Relaxed structures from a DFT study of interstitial H near the interface of amorphous HfO2 on monolayer WS2

They can include metastable forms and reference structures, such as a clean host or a free molecule. Learned potentials proposed many of the starting structures, and made any amorphous part.

A periodic cell (H9Hf46O96S32W16, charge -1), relaxed in HSE06+D3(BJ):
199
Lattice="12.6808 0 0 0 10.9819 0 0 0 19.6542" pbc="T T T"
S 1.062 1.163 1.522
S 4.231 1.161 1.521
S 7.41 1.162 1.524
S 10.575 1.173 1.547
S 2.638 3.902 1.523
S 5.818 3.911 1.51
S 9.003 3.912 1.529
S 12.159 3.907 1.517
S 1.063 6.665 1.508
S 4.222 6.664 1.529
S 7.409 6.67 1.533
S 10.573 6.661 1.512
S 2.652 9.41 1.521
S 12.16 9.416 1.506
S 5.819 9.394 1.554
S 8.96 9.407 1.569
W 12.166 0.248 3.078
W 2.645 0.254 3.079
W 5.815 0.251 3.081
W 8.986 0.258 3.091
W 1.063 2.993 3.078
W 4.234 2.996 3.066
W 7.403 3.001 3.064
W 10.583 3.012 3.09
W 2.644 5.739 3.063
W 5.818 5.739 3.065
W 8.99 5.748 3.072
W 12.165 5.748 3.06
W 1.063 8.49 3.065
W 4.227 8.489 3.087
W 7.387 8.478 3.111
W 10.583 8.49 3.06
S 1.063 1.164 4.63
S 4.232 1.171 4.625
S 7.392 1.179 4.631
S 10.581 1.178 4.636
S 2.655 3.915 4.618
S 5.816 3.912 4.611
S 8.982 3.923 4.626
S 12.173 3.939 4.621
S 4.23 6.646 4.616
S 7.399 6.639 4.63
S 1.07 6.657 4.612
S 10.58 6.661 4.612
S 2.639 9.402 4.628
S 8.995 9.386 4.619
S 12.166 9.394 4.607
S 5.803 9.408 4.652
H 9.042 10.134 6.708
H 11.318 7.49 6.994
O 2.52 2.077 7.232
H 9.046 3.449 7.162
O 11.979 10.716 7.282
O 12.105 2.617 7.362
O 12.192 7.575 7.383
O 9.229 10.796 7.378
H 6.366 5.501 7.512
Hf 10.78 1.229 7.554
O 1.67 4.833 7.643
O 6.782 6.369 7.628
O 3.7 6.702 7.693
O 5.401 3.961 7.843
O 8.988 2.865 7.931
O 4.373 9.872 7.858
O 1.972 9.853 8.001
Hf 3.158 0.595 8.348
O 5.24 1.169 8.288
Hf 1.099 2.922 8.348
Hf 3.67 4.811 8.331
O 11.078 5.064 8.375
Hf 0.037 9.346 8.436
O 7.625 9.05 8.527
Hf 0.172 5.891 8.596
Hf 6.663 2.663 8.697
Hf 3.317 8.308 8.677
Hf 6.042 10.289 8.888
O 1.351 7.595 9.084
O 7.572 0.74 9.279
O 1.129 1.204 9.341
Hf 7.28 7.127 9.323
O 10.78 8.903 9.444
Hf 9.173 10.112 9.442
O 10.533 0.778 9.459
O 9.179 6.491 9.485
O 3.04 3.28 9.606
O 7.563 4.449 9.607
O 5.367 8.17 9.62
Hf 9.689 4.462 9.652
O 0.636 4.33 9.906
O 3.811 5.604 10.214
O 3.246 0.243 10.352
O 0.518 9.782 10.385
O 12.274 6.617 10.483
O 6.035 2.603 10.563
O 11.192 3.253 10.624
O 3.124 8.347 10.791
O 5.869 10.651 10.817
O 8.528 8.601 10.893
Hf 10.301 7.412 10.993
O 8.647 2.704 11.05
O 6.566 6.293 11.128
Hf 1.25 0.595 11.228
Hf 0.946 8.02 11.217
O 8.967 0.004 11.346
Hf 4.691 7.056 11.346
Hf 10.403 1.62 11.359
O 10.348 5.4 11.412
Hf 7.199 1.135 11.466
Hf 3.059 4.049 11.492
Hf 6.93 4.224 11.597
Hf 12.294 4.743 11.663
Hf 4.128 10.281 11.904
O 1.627 5.477 11.983
O 1.909 2.362 12.127
O 12.135 0.833 12.246
O 11.723 8.343 12.168
O 4.988 4.315 12.33
O 5.304 8.686 12.521
O 2.164 10.316 12.523
Hf 8.373 9.369 12.811
O 9.387 7.469 13.025
O 4.651 0.711 13.093
O 6.965 2.502 13.072
O 8.278 4.753 13.065
O 1.611 7.962 13.059
O 3.872 6.633 13.192
O 7.234 10.945 13.21
O 9.895 1.754 13.331
O 12.428 3.65 13.379
O 12.294 6.221 13.629
O 10.057 9.903 13.584
O 2.901 4.098 13.707
Hf 1.911 6.152 14.005
Hf 11.163 8.015 14.125
Hf 11.256 0.451 14.217
Hf 1.445 2.665 14.168
O 6.12 6.048 14.238
Hf 8.644 3.106 14.318
Hf 8.156 6.362 14.427
Hf 5.17 7.86 14.387
O 7.301 8.391 14.408
Hf 1.718 9.53 14.422
Hf 6.021 0.976 14.493
Hf 4.743 4.564 14.493
O 12.358 9.67 14.602
O 1.843 0.616 14.71
O 3.684 9.199 14.88
O 10.089 6.221 15.14
O 4.914 2.592 15.178
Hf 11.69 4.873 15.155
O 1.063 4.649 15.324
O 12.571 1.838 15.355
O 10.321 3.379 15.425
O 1.506 7.616 15.393
O 7.889 4.59 15.548
O 3.529 5.908 15.512
O 7.648 1.867 15.568
O 5.873 10.384 15.707
O 10.305 0.658 15.907
O 10.01 8.752 15.904
O 2.386 2.683 16.13
O 12.067 6.709 16.319
O 5.388 7.915 16.411
O 7.96 7 16.468
O 5.354 4.61 16.625
Hf 1.391 0.815 16.749
Hf 7.25 8.995 16.693
O 1.735 9.754 16.675
Hf 4.028 9.598 16.887
Hf 11.334 2.222 17.061
Hf 4.346 2.543 17.136
O 11.958 4.223 17.144
Hf 10.227 7.155 17.121
Hf 0.916 7.816 17.242
O 3.434 0.616 17.33
Hf 1.346 4.081 17.299
O 8.255 10.636 17.315
Hf 7.259 5.163 17.364
Hf 10.445 10.211 17.443
O 12.189 0.248 17.484
Hf 7.86 1.676 17.547
Hf 3.892 6.078 17.483
O 3.181 8.008 17.825
O 5.875 1.589 17.92
O 1.71 6.029 17.861
O 0.675 2.336 18.032
O 11.68 8.481 17.961
O 3.346 4.099 18.088
O 9.296 5.583 18.147
O 9.792 1.834 18.194
O 5.771 9.597 18.179
O 7.638 3.538 18.266
O 8.848 8.393 18.255
H 9.669 4.771 18.494
H 5.935 10.508 18.465
O 5.745 6.204 18.551
H 5.928 7.005 19.047
H 8.977 8.905 19.064
H 10.172 10.363 19.315

A periodic cell (H16Hf92O192S64W32), relaxed in HSE06+D3(BJ):
396
Lattice="12.6809 10.9819 0 -12.6808 10.9819 0 0 0 19.6542" pbc="T T T"
S 1.3 1.376 1.538
S -3.449 4.109 1.53
S -0.277 4.111 1.531
S -5.053 6.867 1.514
S -1.866 6.855 1.504
S 1.306 6.863 1.522
S 7.627 6.867 1.514
S -9.789 9.625 1.529
S -6.639 9.621 1.546
S -3.458 9.632 1.536
S -0.271 9.623 1.503
S 2.892 9.625 1.529
S 6.042 9.621 1.546
S 9.223 9.632 1.536
S -8.226 12.362 1.54
S -5.054 12.359 1.522
S -1.864 12.365 1.548
S 1.3 12.358 1.538
S 4.455 12.362 1.54
S 7.626 12.359 1.522
S 10.816 12.365 1.548
S -6.64 15.1 1.528
S -3.449 15.091 1.53
S -0.277 15.093 1.531
S 6.041 15.1 1.528
S -1.867 17.837 1.504
S 1.306 17.845 1.522
S -0.271 20.605 1.503
S 2.877 4.115 1.554
S 4.449 6.88 1.551
S 2.876 15.097 1.554
S 4.449 17.861 1.551
W -1.854 8.691 3.045
W -1.854 19.673 3.045
W -0.281 0.451 3.083
W -1.866 3.216 3.092
W 1.295 3.2 3.102
W -6.631 5.954 3.076
W -3.464 5.953 3.058
W -0.281 5.95 3.068
W 2.88 5.951 3.092
W 6.05 5.954 3.076
W -8.216 8.704 3.094
W -5.053 8.693 3.07
W 1.303 8.695 3.064
W 4.465 8.704 3.094
W 7.628 8.693 3.07
W -9.805 11.446 3.096
W -6.635 11.447 3.088
W -0.281 11.433 3.083
W 2.876 11.446 3.096
W 6.045 11.447 3.088
W -3.468 11.453 3.078
W 9.213 11.453 3.078
W -8.214 14.188 3.094
W -5.048 14.191 3.07
W -1.866 14.197 3.092
W 1.295 14.182 3.102
W 4.466 14.188 3.094
W 7.633 14.191 3.07
W -3.464 16.935 3.058
W -0.281 16.932 3.068
W 2.88 16.933 3.092
W 1.303 19.677 3.064
S 1.282 1.362 4.641
S -3.465 4.134 4.624
S -0.285 4.14 4.638
S 2.889 4.124 4.65
S -5.041 6.868 4.617
S -1.881 6.866 4.596
S 1.297 6.871 4.628
S 4.473 6.867 4.637
S 7.64 6.868 4.617
S -9.808 9.607 4.637
S -6.622 9.613 4.643
S -3.448 9.588 4.582
S -0.278 9.589 4.603
S 2.872 9.607 4.637
S 6.058 9.613 4.643
S 9.232 9.588 4.582
S 1.282 12.344 4.641
S -8.216 12.359 4.646
S -5.052 12.368 4.632
S -1.885 12.353 4.631
S 4.464 12.359 4.646
S 7.629 12.368 4.632
S 10.796 12.353 4.631
S -6.622 15.111 4.628
S -3.465 15.116 4.624
S -0.285 15.122 4.638
S 2.889 15.106 4.65
S 6.059 15.111 4.628
S -1.881 17.848 4.596
S 4.473 17.849 4.637
S 1.297 17.853 4.628
S -0.278 20.571 4.603
H -3.651 10.112 6.695
H 9.03 10.112 6.695
H -1.423 7.437 6.971
H -1.423 18.419 6.971
H -3.677 3.41 7.16
O -10.207 13.02 7.239
O 2.473 13.02 7.239
H -3.677 14.392 7.16
O -0.806 10.662 7.277
O 11.875 10.662 7.277
O -0.638 2.576 7.35
O -0.554 7.522 7.371
O -3.546 10.787 7.369
O 9.135 10.787 7.369
O -0.638 13.558 7.35
O -0.554 18.504 7.371
H -6.394 16.418 7.464
H 6.287 16.418 7.464
O 1.584 4.771 7.634
O -5.965 6.298 7.573
O 6.716 6.298 7.573
Hf -1.972 12.181 7.566
Hf 10.709 12.181 7.566
O 1.585 15.753 7.634
O 3.621 6.626 7.664
O 3.621 17.608 7.664
O -8.39 9.803 7.841
O 4.291 9.803 7.841
O -7.366 14.873 7.819
O 5.315 14.873 7.819
O -3.745 13.801 7.922
O 8.936 13.801 7.922
O -10.791 9.785 7.974
O 1.89 9.785 7.974
Hf 3.583 4.738 8.308
Hf -9.602 11.51 8.335
Hf 3.079 11.51 8.335
O -7.525 12.082 8.276
O 5.156 12.082 8.276
Hf 3.583 15.72 8.308
Hf 1.029 2.864 8.35
O -1.689 5.013 8.354
Hf -0.044 9.293 8.419
Hf 1.029 13.846 8.35
O -1.689 15.995 8.354
Hf -0.044 20.275 8.419
O -5.134 8.986 8.505
O 7.547 8.985 8.505
Hf 0.089 5.83 8.584
Hf -9.446 8.234 8.649
Hf 3.235 8.234 8.648
Hf 0.089 16.811 8.584
Hf -6.108 13.582 8.682
Hf 6.573 13.582 8.682
Hf -6.719 10.222 8.864
Hf 5.962 10.222 8.864
O 1.274 7.529 9.076
O 1.274 18.51 9.076
O 1.042 1.127 9.317
Hf -5.491 7.055 9.279
Hf 7.19 7.055 9.279
O -5.198 11.663 9.27
O 7.483 11.663 9.27
O 1.042 12.109 9.316
O -1.991 8.843 9.424
Hf -3.593 10.059 9.425
Hf 9.088 10.059 9.425
O -1.991 19.825 9.424
O -3.591 6.432 9.455
O -2.23 11.702 9.46
O 10.451 11.702 9.461
O -3.591 17.414 9.455
O 2.951 3.215 9.605
Hf -3.079 4.409 9.624
O -7.397 8.088 9.588
O 5.284 8.088 9.588
O 2.951 14.197 9.605
O -5.204 15.365 9.586
Hf -3.079 15.391 9.624
O 7.476 15.365 9.586
O 0.545 4.262 9.899
O 0.545 15.244 9.899
O 3.707 5.54 10.196
O 3.707 16.522 10.196
O -9.524 11.163 10.34
O 3.156 11.163 10.34
O 0.431 9.715 10.372
O 0.431 20.697 10.372
O -0.49 6.55 10.47
O -6.739 13.525 10.548
O 5.942 13.525 10.548
O -0.49 17.532 10.47
O -1.588 3.196 10.605
O -1.588 14.178 10.605
O 3.047 8.289 10.77
O -6.903 10.569 10.797
O 5.778 10.569 10.797
O 3.047 19.271 10.77
O -4.239 8.54 10.874
O 8.442 8.54 10.874
Hf -2.473 7.352 10.957
Hf -2.473 18.334 10.957
O -6.2 6.219 11.098
O 6.481 6.219 11.098
O -4.139 13.626 11.052
O 8.542 13.626 11.052
Hf 0.87 7.953 11.194
Hf -11.516 11.512 11.208
Hf 1.165 11.512 11.208
Hf 0.87 18.935 11.194
Hf 4.609 6.981 11.313
O -3.815 10.927 11.334
O 8.866 10.927 11.334
Hf -2.385 12.552 11.345
Hf 10.295 12.552 11.345
Hf 4.609 17.963 11.313
O -2.426 5.345 11.393
O -2.426 16.327 11.393
Hf 2.96 3.986 11.482
Hf -5.588 12.049 11.45
Hf 7.093 12.049 11.45
Hf 2.96 14.968 11.482
Hf -5.834 15.141 11.582
Hf 6.847 15.141 11.582
Hf -0.487 4.673 11.65
Hf -0.487 15.655 11.65
Hf -8.648 10.198 11.88
Hf 4.033 10.198 11.88
O 1.516 5.401 11.986
O 1.516 16.383 11.986
O 1.8 2.3 12.119
O -1.047 8.264 12.144
O 1.8 13.282 12.119
O -1.047 19.246 12.144
O -0.642 0.772 12.217
O -0.642 11.754 12.217
O 4.895 4.238 12.319
O 4.895 15.22 12.319
O -7.468 8.601 12.51
O 5.213 8.601 12.51
O -10.613 10.238 12.503
O 2.068 10.238 12.503
Hf -4.411 9.301 12.785
Hf 8.27 9.301 12.785
O -3.399 7.402 13.014
O 1.523 7.878 13.045
O -3.399 18.384 13.014
O 1.523 18.86 13.045
O -4.487 4.686 13.064
O -8.129 11.621 13.064
O 4.552 11.621 13.064
O -5.815 13.415 13.069
O 6.866 13.415 13.069
O -4.487 15.668 13.064
O 3.77 6.538 13.157
O -5.548 10.873 13.198
O 7.133 10.873 13.198
O 3.77 17.52 13.157
O -2.868 12.683 13.325
O 9.813 12.683 13.325
O -0.365 3.588 13.386
O -0.365 14.57 13.386
O -2.72 9.835 13.546
O 9.961 9.835 13.546
O 2.798 4.025 13.707
O -0.48 6.159 13.676
O 2.798 15.007 13.707
O -0.48 17.141 13.676
Hf 1.797 6.071 14.003
Hf 1.797 17.053 14.003
Hf -1.617 7.951 14.075
Hf -1.617 18.933 14.075
Hf 1.335 2.601 14.161
O -6.645 5.964 14.222
O 6.036 5.964 14.222
Hf -1.491 11.35 14.157
Hf 11.19 11.35 14.157
Hf 1.335 13.583 14.161
Hf -4.132 14.011 14.308
Hf 8.549 14.011 14.308
Hf -4.612 6.296 14.425
Hf -7.65 7.748 14.353
Hf 5.031 7.748 14.353
O -5.488 8.322 14.413
O 7.193 8.322 14.413
Hf 1.616 9.449 14.399
Hf -4.612 17.278 14.426
Hf 1.616 20.431 14.399
Hf 4.653 4.479 14.468
Hf -6.77 11.888 14.465
Hf 5.911 11.888 14.465
Hf 4.653 15.461 14.468
O -0.417 9.594 14.553
O -0.417 20.576 14.553
O -10.964 11.523 14.688
O 1.716 11.523 14.688
O -9.111 9.102 14.856
O 3.57 9.102 14.856
Hf -1.099 4.791 15.194
O -2.665 6.191 15.158
O -7.875 13.496 15.164
O 4.805 13.496 15.164
Hf -1.099 15.773 15.194
O -2.665 17.173 15.158
O 0.956 4.561 15.34
O 0.956 15.543 15.34
O -0.226 1.766 15.366
O 1.367 7.536 15.39
O -0.226 12.748 15.366
O 1.367 18.518 15.39
O -2.479 3.285 15.476
O -4.848 4.547 15.541
O 3.452 5.839 15.492
O -2.479 14.267 15.476
O -4.848 15.529 15.541
O 3.452 16.821 15.492
O -5.143 12.783 15.561
O 7.538 12.783 15.561
O -6.961 10.312 15.686
O 5.72 10.312 15.686
O -2.48 11.528 15.833
O 10.201 11.528 15.833
O -2.709 8.715 15.902
O 9.972 8.715 15.902
O 2.279 2.593 16.127
O 2.279 13.575 16.127
O -7.429 7.815 16.383
O 5.251 7.815 16.383
O -0.676 6.529 16.458
O -4.818 6.955 16.507
O 7.863 6.955 16.507
O -0.676 17.511 16.458
Hf -5.607 8.913 16.603
Hf 7.074 8.913 16.603
O -7.379 15.504 16.622
O 5.302 15.504 16.622
O -11.018 9.673 16.658
O 1.662 9.673 16.658
Hf -11.382 11.706 16.733
Hf 1.299 11.706 16.733
Hf -8.778 9.51 16.866
Hf 3.903 9.51 16.866
Hf -1.441 2.092 17.054
Hf -2.482 7.122 17.138
Hf -1.441 13.074 17.054
Hf -8.432 13.441 17.122
Hf 4.248 13.441 17.122
Hf -2.482 18.104 17.138
O -0.833 4.079 17.176
O -4.588 10.524 17.188
O 8.093 10.524 17.188
O -0.833 15.061 17.176
Hf 1.243 3.984 17.309
Hf 0.85 7.724 17.264
O -9.327 11.518 17.321
O 3.354 11.518 17.321
Hf 1.243 14.966 17.309
Hf 0.85 18.706 17.264
Hf -5.464 5.083 17.355
Hf -2.401 10.188 17.371
Hf 10.28 10.188 17.371
O -0.595 11.117 17.432
O 12.086 11.117 17.432
Hf -5.464 16.065 17.355
Hf 3.818 5.987 17.466
Hf -4.919 12.544 17.527
Hf 7.762 12.544 17.527
Hf 3.818 16.969 17.466
O 3.075 7.914 17.822
O 3.075 18.896 17.822
O 1.655 5.92 17.871
O -6.864 12.557 17.944
O 5.817 12.557 17.944
O 1.655 16.901 17.871
O 0.569 2.215 18.029
O -1.036 8.462 17.954
O 0.569 13.197 18.029
O -1.036 19.444 17.954
O 3.266 3.998 18.066
O 3.266 14.979 18.066
O -7.024 9.461 18.161
O 5.657 9.461 18.161
O -2.924 12.266 18.209
O 9.757 12.266 18.209
O -4.849 14.427 18.162
O 7.832 14.427 18.162
O -3.496 5.667 18.251
O -3.662 8.526 18.294
O 9.019 8.526 18.294
O -3.496 16.649 18.251
O -7.002 6.092 18.545
O 5.679 6.092 18.545
H -6.842 10.338 18.52
H 5.838 10.338 18.52
H -3.126 4.879 18.653
H -3.126 15.861 18.653
H -6.84 6.871 19.081
H 5.84 6.871 19.081
H -3.758 8.401 19.238
H 8.923 8.401 19.238

A periodic cell (H17Hf92O192S64W32, charge +1), relaxed in HSE06+D3(BJ):
397
Lattice="12.6809 10.9819 0 -12.6808 10.9819 0 0 0 19.6542" pbc="T T T"
S 1.219 1.39 1.542
S -3.529 4.127 1.549
S -0.361 4.128 1.545
S -5.129 6.886 1.534
S -1.954 6.862 1.541
S 1.222 6.868 1.533
S 4.371 6.885 1.542
S 7.553 6.877 1.515
S -9.868 9.638 1.532
S -0.366 9.633 1.531
S 2.805 9.635 1.53
S 5.961 9.637 1.546
S 9.144 9.646 1.533
S -8.302 12.371 1.546
S -5.13 12.368 1.545
S 1.214 12.369 1.549
S 4.373 12.374 1.541
S 7.549 12.375 1.527
S -6.716 15.108 1.532
S -3.528 15.101 1.544
S -0.362 15.101 1.541
S 5.962 15.114 1.536
S -1.946 17.847 1.508
S 1.224 17.855 1.522
S -0.352 20.619 1.504
S 2.794 4.126 1.556
S -6.716 9.634 1.561
S -3.557 9.652 1.577
S -1.955 12.374 1.573
S 10.737 12.382 1.557
S 2.793 15.107 1.557
S 4.372 17.874 1.558
W -1.936 19.686 3.045
W -0.361 0.464 3.088
W -1.946 3.228 3.107
W 1.215 3.212 3.109
W -6.713 5.965 3.086
W -3.548 5.964 3.085
W -0.361 5.961 3.09
W 2.803 5.962 3.094
W 5.971 5.966 3.072
W -8.299 8.717 3.102
W -5.141 8.705 3.098
W -1.948 8.701 3.075
W 1.223 8.702 3.074
W 4.384 8.713 3.088
W 7.548 8.705 3.066
W -0.364 11.448 3.101
W -9.886 11.459 3.099
W -6.718 11.46 3.103
W -3.554 11.467 3.113
W 2.795 11.456 3.099
W 5.965 11.46 3.089
W 9.132 11.465 3.082
W -8.294 14.2 3.096
W -5.129 14.204 3.084
W -1.947 14.211 3.11
W 1.215 14.194 3.11
W 4.385 14.199 3.096
W 7.551 14.202 3.08
W -3.543 16.949 3.065
W -0.362 16.945 3.073
W 2.799 16.944 3.093
W 1.222 19.689 3.064
S 1.203 1.374 4.646
S -3.549 4.139 4.643
S -5.131 6.876 4.639
S -1.963 6.875 4.625
S 1.227 6.881 4.639
S 4.397 6.88 4.633
S 7.557 6.884 4.617
S -9.893 9.62 4.64
S -3.539 9.599 4.615
S -0.356 9.599 4.615
S 2.798 9.616 4.638
S 5.977 9.622 4.638
S 9.149 9.598 4.582
S 4.385 12.369 4.648
S 7.547 12.376 4.637
S 10.717 12.361 4.638
S -6.707 15.13 4.632
S -3.548 15.134 4.638
S -0.362 15.138 4.649
S 5.973 15.12 4.635
S -1.96 17.865 4.601
S 1.218 17.866 4.629
S 4.387 17.86 4.642
S -0.36 20.582 4.602
S -0.362 4.148 4.653
S 2.812 4.136 4.652
S -6.716 9.627 4.66
S -8.301 12.374 4.653
S -5.143 12.387 4.655
S -1.96 12.369 4.655
S 1.208 12.357 4.652
S 2.81 15.119 4.652
H -3.662 10.081 6.723
H 9.008 10.144 6.687
H -1.42 18.42 6.949
H -1.42 7.441 6.97
H -3.686 14.361 7.144
H -3.693 3.431 7.166
O -10.198 13.01 7.222
O 2.479 13.045 7.25
O -0.632 2.591 7.333
O -0.806 10.661 7.279
O 11.877 10.682 7.269
O -0.551 7.528 7.371
O -3.545 10.753 7.398
O 9.139 10.811 7.365
O -0.652 13.547 7.361
O -0.555 18.509 7.358
H -6.374 16.402 7.477
H 6.283 16.414 7.45
O 1.601 4.779 7.627
O -5.945 6.282 7.564
O 6.723 6.289 7.584
Hf -1.987 12.169 7.573
Hf 10.712 12.201 7.559
O 1.58 15.751 7.636
O 3.633 6.634 7.677
O 3.622 17.587 7.675
O -8.38 9.795 7.836
O 4.297 9.826 7.839
O -7.35 14.862 7.825
O 5.32 14.878 7.83
O -3.746 13.773 7.91
O 8.927 13.826 7.934
O -10.786 9.789 7.959
O 1.894 9.803 7.978
Hf 1.04 2.867 8.326
Hf 3.601 4.741 8.303
Hf -9.588 11.509 8.324
Hf 3.085 11.53 8.341
O -7.504 12.061 8.274
O 5.166 12.103 8.283
Hf 3.579 15.698 8.317
O -1.687 16.001 8.333
O -1.68 5.021 8.35
Hf -0.04 9.298 8.419
Hf 1.014 13.849 8.352
Hf -0.044 20.284 8.394
O -5.113 8.95 8.54
O 7.555 9.009 8.482
Hf 0.1 5.833 8.578
Hf -9.449 8.231 8.625
Hf 3.237 8.253 8.64
Hf 0.092 16.818 8.574
Hf -6.096 13.562 8.675
Hf 6.586 13.598 8.691
Hf -6.704 10.19 8.864
Hf 5.971 10.243 8.855
O 1.277 7.54 9.071
O 1.272 18.519 9.063
O 1.036 1.134 9.301
Hf -5.473 7.005 9.283
Hf 7.204 7.085 9.266
O -5.185 11.631 9.295
O 7.492 11.683 9.271
O 1.056 12.114 9.324
Hf 9.097 10.076 9.413
O -3.587 17.41 9.444
O -1.988 19.83 9.408
O -3.561 6.443 9.47
O -1.964 8.832 9.452
Hf -3.574 10.029 9.45
O -2.228 11.689 9.472
O 10.454 11.718 9.458
O 2.963 3.202 9.586
Hf -3.065 4.421 9.623
O -7.387 8.067 9.572
O 5.302 8.105 9.578
O 2.944 14.19 9.628
O -5.174 15.323 9.582
Hf -3.06 15.389 9.607
O 7.48 15.408 9.599
O 0.548 4.258 9.876
O 0.527 15.247 9.886
O 3.74 5.515 10.197
O 3.725 16.499 10.21
O -9.537 11.168 10.333
O 3.178 11.169 10.346
O 0.418 20.707 10.349
O 0.442 9.729 10.375
O -0.471 6.543 10.48
O -6.721 13.503 10.548
O -0.476 17.537 10.471
O -1.577 3.197 10.599
O 5.958 13.543 10.56
O -1.584 14.17 10.608
O 3.046 19.28 10.741
O 3.064 8.288 10.753
O 8.446 8.546 10.848
O -6.914 10.541 10.794
O 5.805 10.575 10.795
O -4.209 8.521 10.92
Hf -2.466 18.335 10.931
Hf -2.445 7.343 11
O -6.197 6.222 11.126
O 6.5 6.205 11.073
O -4.133 13.592 11.075
O 8.545 13.648 11.053
Hf 0.872 7.966 11.185
Hf -11.53 11.517 11.186
Hf 1.189 11.511 11.209
Hf 0.875 18.957 11.175
Hf -8.067 6.993 11.278
Hf 4.63 6.986 11.282
O 8.87 10.937 11.328
Hf 10.295 12.565 11.343
O -2.413 5.336 11.406
O -3.787 10.902 11.368
Hf -5.577 12.017 11.44
Hf -2.373 12.542 11.351
O -2.416 16.328 11.373
Hf 3.001 3.953 11.466
Hf 7.102 12.061 11.457
Hf 2.99 14.955 11.504
Hf -0.463 4.667 11.637
Hf -5.803 15.121 11.567
Hf 6.867 15.152 11.602
Hf -0.48 15.649 11.646
Hf -8.667 10.199 11.868
Hf 4.072 10.205 11.881
O 1.554 5.354 11.968
O 1.518 16.339 11.992
O 1.804 2.289 12.107
O 1.82 13.27 12.14
O -1.043 19.253 12.137
O -0.65 0.776 12.22
O -1.027 8.27 12.175
O -0.625 11.739 12.236
O -7.749 15.185 12.316
O 4.92 15.182 12.355
O -7.525 8.587 12.532
O 5.251 8.595 12.49
O -10.641 10.221 12.482
O 2.106 10.235 12.499
Hf -4.374 9.291 12.814
Hf 8.265 9.299 12.762
O 1.56 7.86 13.014
O -8.154 11.639 13.039
O -3.395 18.379 12.98
O 1.53 18.843 13.03
O -4.478 4.715 13.105
O 3.811 6.523 13.133
O -3.364 7.393 13.077
O 4.595 11.633 13.06
O -5.806 13.388 13.084
O 6.9 13.426 13.09
O -4.452 15.626 13.062
O 3.753 17.467 13.107
O -5.562 10.839 13.19
O 7.155 10.88 13.208
O -2.84 12.664 13.334
O 9.806 12.708 13.33
O -0.354 3.579 13.383
O -0.352 14.565 13.399
O 9.954 9.836 13.536
O -0.465 6.136 13.614
O -2.707 9.798 13.649
O 2.838 3.99 13.698
O 2.802 14.994 13.738
O -0.475 17.141 13.669
Hf 1.871 6.038 13.954
Hf 1.784 17.038 13.991
Hf -1.63 18.943 14.046
Hf 1.343 2.588 14.14
Hf -1.537 7.924 14.146
O 6.074 5.937 14.201
O -6.638 5.964 14.243
Hf -1.46 11.319 14.156
Hf 11.171 11.362 14.153
Hf 1.342 13.571 14.168
Hf -7.747 7.683 14.335
Hf 5.083 7.729 14.332
Hf -4.115 13.969 14.315
Hf 8.562 14.043 14.336
Hf 4.7 4.442 14.446
O -5.508 8.326 14.427
O 7.223 8.31 14.388
Hf 1.692 9.432 14.372
Hf -6.784 11.899 14.42
Hf -4.587 17.251 14.398
Hf 1.583 20.421 14.38
Hf -4.601 6.322 14.459
O -0.335 9.585 14.54
Hf 5.945 11.909 14.474
Hf 4.662 15.451 14.476
O -0.447 20.575 14.569
O -10.987 11.51 14.674
O 1.745 11.51 14.699
O 3.665 9.148 14.831
O -9.152 9.093 14.857
Hf -1.059 4.816 15.146
O -2.647 17.199 15.134
O -2.666 6.191 15.225
O -7.874 13.477 15.175
O 4.811 13.498 15.181
Hf -1.091 15.792 15.192
O 0.992 4.574 15.315
O 1.566 7.51 15.329
O -0.228 1.777 15.363
O -0.225 12.691 15.378
O 0.96 15.541 15.36
O 1.326 18.511 15.38
O -2.451 3.321 15.471
O 3.533 5.795 15.476
O -2.452 14.277 15.47
O -4.812 15.501 15.534
O 3.475 16.887 15.455
O -4.829 4.604 15.596
O -5.149 12.74 15.585
O 7.543 12.835 15.597
O -7.025 10.356 15.672
O 5.788 10.364 15.736
O -2.541 11.579 15.796
O 10.194 11.556 15.833
O 9.867 8.751 15.913
O -2.471 8.735 16.045
O 2.274 2.57 16.112
O 2.262 13.553 16.145
O -0.604 6.739 16.245
O 5.358 7.843 16.332
O -7.492 7.806 16.375
O 7.903 6.918 16.484
Hf -5.764 8.941 16.522
O -0.702 17.501 16.486
O -4.774 7.095 16.629
Hf 7.182 8.911 16.588
O -11.071 9.672 16.648
O -7.32 15.473 16.633
O 5.291 15.536 16.627
O 1.741 9.641 16.666
Hf -11.432 11.707 16.718
Hf 1.309 11.665 16.731
Hf 4.023 9.531 16.841
Hf -8.866 9.507 16.868
Hf -1.451 2.153 17.047
Hf -1.438 13.095 17.024
O -0.804 4.187 17.149
Hf -8.446 13.376 17.123
Hf 4.248 13.44 17.136
Hf -2.516 18.121 17.127
Hf -2.373 7.09 17.194
Hf 1.126 7.669 17.211
O -0.834 15.053 17.183
Hf 1.274 3.971 17.278
O 8.106 10.584 17.251
O -9.383 11.503 17.339
O 3.375 11.512 17.315
Hf 1.235 14.943 17.323
Hf -5.419 16.043 17.35
Hf 0.815 18.701 17.255
Hf -5.477 5.141 17.395
Hf 10.254 10.224 17.37
Hf -2.51 10.319 17.362
O -4.642 10.395 17.361
O -0.623 11.002 17.432
O 12.055 11.157 17.443
Hf 3.921 5.899 17.451
Hf 3.791 16.976 17.458
Hf -4.968 12.523 17.552
Hf 7.745 12.596 17.568
O 1.782 5.873 17.831
O 3.209 7.871 17.762
O 1.636 16.89 17.846
O 3.016 18.896 17.823
O -1.088 19.477 17.922
O 0.537 2.251 18.009
O -6.896 12.5 17.98
O 5.803 12.592 17.983
O 0.53 13.147 18.006
O 3.305 3.937 18.06
O -7.126 9.466 18.147
O 3.251 14.983 18.06
O 5.752 9.373 18.166
O -2.949 12.288 18.176
O 9.752 12.376 18.202
O -4.87 14.382 18.171
O 7.77 14.488 18.215
O -3.467 16.622 18.239
O -3.486 5.685 18.263
O -0.63 7.889 18.345
O 8.937 8.516 18.268
O 5.751 6.11 18.531
H -6.94 10.343 18.507
O -7.049 6.132 18.552
O -2.983 8.6 18.593
H 5.965 10.19 18.628
H -3.155 4.903 18.711
H -3.062 15.876 18.684
H 5.896 6.953 18.968
H -6.917 6.898 19.115
H -3.814 8.557 19.064
H -0.783 8.356 19.17
H 8.771 8.432 19.208
